Relaxed structures: Fm-3m Rh2P(110) on Pm-3m Rb3AuO(110)

2 cells of Rh2P(110) on 1 of Rb3AuO(110), with [001] along [001]; the film is strained by −0.7% and −0.7% in the plane and +0.7% along its normal. The learned potential PET-MAD placed the film on the substrate, for up to three pairs of terminations. DFT then relaxed up to 6 Å on each side of the interface, with the rest of the substrate held and the rest of the film rigid, and the same atoms of each slab alone.

The interface (6 Au, 6 O, 12 P, 18 Rb and 24 Rh atoms), relaxed in r2SCAN+rVV10:
66
Lattice="5.4624 0 0 0 7.7249 0 0 0 48" pbc="T T F"
Rb 2.733 2.153 6.862
O 2.725 0.12 8.325
Rb 0.003 7.263 8.274
Au 5.462 3.554 8.623
Rb 2.731 5.566 10.039
Rb 2.735 1.661 10.541
Au 0 0 12.199
Rb 0 3.862 12.199
O 2.731 3.862 12.199
Rb 2.731 1.931 14.131
Rb 2.731 5.794 14.131
Rb 0 0 16.062
O 2.731 0 16.062
Au 0 3.862 16.062
Rb 2.731 1.931 17.993
Rb 2.731 5.794 17.993
Au 0 0 19.924
Rb 0 3.862 19.924
O 2.731 3.862 19.924
Rb 2.731 1.931 21.856
Rb 2.731 5.794 21.856
Rb 0 0 23.787
O 2.731 0 23.787
Au 0 3.862 23.787
Rb 2.729 5.553 25.472
Rb 2.746 1.679 26.056
Au 0.019 7.481 27.243
O 2.741 3.949 27.516
Rb 0.013 3.388 28.126
Rb 2.761 6.152 28.935
Rh 1.42 0.308 31.517
Rh 4.152 0.308 31.516
P 0.056 2.231 31.542
Rh 1.423 4.159 31.52
Rh 4.151 4.16 31.522
P 0.055 6.092 31.519
P 2.787 0.3 33.423
P 2.786 4.164 33.432
Rh 1.422 6.095 33.44
Rh 4.151 6.096 33.441
Rh 1.424 2.232 33.454
Rh 4.15 2.231 33.453
Rh 1.427 0.299 35.392
Rh 4.146 0.299 35.392
P 0.055 2.232 35.393
Rh 1.427 4.167 35.393
Rh 4.146 4.167 35.392
P 0.055 6.097 35.387
P 2.786 0.304 37.342
Rh 1.417 2.233 37.349
Rh 4.156 2.234 37.349
P 2.786 4.167 37.342
Rh 1.417 6.096 37.349
Rh 4.156 6.096 37.349
Rh 1.416 0.3 39.272
Rh 4.153 0.301 39.272
P 0.055 2.234 39.313
Rh 1.416 4.163 39.272
Rh 4.153 4.164 39.272
P 0.055 6.096 39.313
P 2.786 0.302 41.17
Rh 1.419 2.231 41.198
Rh 4.159 2.233 41.199
P 2.786 4.165 41.17
Rh 1.419 6.093 41.198
Rh 4.159 6.095 41.199

The strained slab of Fm-3m Rh2P(110) alone (12 P and 24 Rh atoms), relaxed in r2SCAN+rVV10:
36
Lattice="5.4624 0 0 0 7.7249 0 0 0 23.04" pbc="T T F"
Rh 1.433 0.311 6.664
Rh 4.141 0.311 6.664
P 0.056 2.242 6.683
Rh 1.433 4.174 6.664
Rh 4.141 4.173 6.664
P 0.056 6.105 6.683
P 2.787 0.311 8.569
Rh 1.422 2.243 8.596
Rh 4.152 2.242 8.596
P 2.787 4.174 8.569
Rh 1.422 6.105 8.596
Rh 4.153 6.105 8.596
Rh 1.428 0.311 10.539
Rh 4.146 0.311 10.539
P 0.056 2.243 10.539
Rh 1.427 4.174 10.539
Rh 4.146 4.174 10.539
P 0.056 6.105 10.539
P 2.787 0.314 12.487
Rh 1.417 2.243 12.494
Rh 4.156 2.243 12.494
P 2.787 4.176 12.487
Rh 1.417 6.105 12.494
Rh 4.156 6.106 12.494
Rh 1.416 0.31 14.417
Rh 4.153 0.311 14.416
Rh 1.416 4.172 14.417
Rh 4.153 4.173 14.416
P 0.055 2.243 14.458
P 0.055 6.106 14.458
P 2.786 0.311 16.315
Rh 1.419 2.24 16.343
Rh 4.159 2.242 16.343
P 2.786 4.174 16.315
Rh 1.419 6.103 16.343
Rh 4.159 6.105 16.343
